Relaxed structures from a DFT study of atomic Cl adsorbed on Si-terminated ZrSi2(021) (axes c < a < b)

They can include metastable forms and reference structures, such as a clean host or a free molecule. Learned potentials proposed many of the starting structures, and made any amorphous part.

A slab (ClSi36Zr18), relaxed in rev-vdW-DF2 with the first 30 atoms held:
55
Lattice="9.9472 0 0 -3.7619 9.2084 0 0 0 22.5" pbc="T T F"
Si 2.498 0.55 6
Si 4.559 3.619 6
Si 6.621 6.689 6
Si 7.399 1.712 6.352
Si -0.487 4.781 6.352
Si 1.575 7.851 6.352
Zr 9.669 0.187 7.045
Zr 1.783 3.256 7.045
Zr 3.845 6.326 7.045
Zr 4.782 1.242 7.301
Zr 6.844 4.311 7.301
Zr -1.041 7.381 7.301
Si -0.833 2.787 7.994
Si 1.229 5.856 7.994
Si 3.291 8.926 7.994
Si 2.007 0.879 8.345
Si 4.068 3.949 8.345
Si 6.13 7.018 8.345
Si 5.917 2.707 9.291
Si -1.969 5.777 9.291
Si 0.093 8.846 9.291
Si 8.756 0.8 9.642
Si 0.871 3.869 9.642
Si 2.932 6.939 9.642
Zr 3.141 2.345 10.335
Zr 5.202 5.414 10.335
Zr -2.683 8.484 10.335
Zr 6.14 0.33 10.591
Zr 8.202 3.4 10.591
Zr 0.316 6.469 10.591
Si 0.518 1.894 11.27
Si 2.566 4.944 11.27
Si 4.626 8.029 11.264
Si 5.405 3.039 11.658
Si -2.452 6.101 11.651
Si -0.408 9.195 11.658
Si 7.243 1.807 12.585
Si -0.636 4.882 12.594
Si 1.428 7.959 12.585
Si 2.288 2.918 13.013
Si 4.293 5.962 12.988
Si -3.534 9.118 12.987
Zr 4.585 1.374 13.646
Zr 6.644 4.414 13.629
Zr -1.212 7.528 13.629
Zr -0.372 2.483 13.865
Zr 1.684 5.545 13.865
Zr 3.756 8.613 13.872
Si 6.078 7.054 14.291
Si 1.849 1 14.554
Si 3.897 4.048 14.554
Si 7.05 1.956 14.924
Si -0.843 5.021 14.935
Si 1.218 8.082 14.924
Cl 5.011 7.773 16.081

A slab (ClSi36Zr18), relaxed in rev-vdW-DF2 with the first 30 atoms held:
55
Lattice="9.9472 0 0 -3.7619 9.2084 0 0 0 22.5" pbc="T T F"
Si 2.498 0.55 6
Si 4.559 3.619 6
Si 6.621 6.689 6
Si 7.399 1.712 6.352
Si -0.487 4.781 6.352
Si 1.575 7.851 6.352
Zr 9.669 0.187 7.045
Zr 1.783 3.256 7.045
Zr 3.845 6.326 7.045
Zr 4.782 1.242 7.301
Zr 6.844 4.311 7.301
Zr -1.041 7.381 7.301
Si -0.833 2.787 7.994
Si 1.229 5.856 7.994
Si 3.291 8.926 7.994
Si 2.007 0.879 8.345
Si 4.068 3.949 8.345
Si 6.13 7.018 8.345
Si 5.917 2.707 9.291
Si -1.969 5.777 9.291
Si 0.093 8.846 9.291
Si 8.756 0.8 9.642
Si 0.871 3.869 9.642
Si 2.932 6.939 9.642
Zr 3.141 2.345 10.335
Zr 5.202 5.414 10.335
Zr -2.683 8.484 10.335
Zr 6.14 0.33 10.591
Zr 8.202 3.4 10.591
Zr 0.316 6.469 10.591
Si 0.514 1.883 11.286
Si 2.574 4.951 11.286
Si 4.641 8.019 11.273
Si 5.395 3.038 11.646
Si -0.41 9.204 11.646
Si -2.482 6.122 11.672
Si 7.231 1.822 12.591
Si 1.41 7.965 12.591
Si -0.67 4.904 12.668
Si 2.262 2.935 12.966
Si 4.312 6.019 12.999
Si -3.58 9.079 12.999
Zr 4.563 1.389 13.636
Zr 6.553 4.426 13.616
Zr -1.257 7.607 13.616
Zr -0.378 2.492 13.874
Zr 1.674 5.546 13.874
Zr 3.729 8.631 13.866
Si 1.825 0.986 14.487
Si 3.901 4.077 14.487
Si 5.93 7.153 14.555
Si 7.039 1.968 14.929
Si 1.202 8.087 14.929
Si -1.291 5.321 15.046
Cl 0.495 4.122 15.881
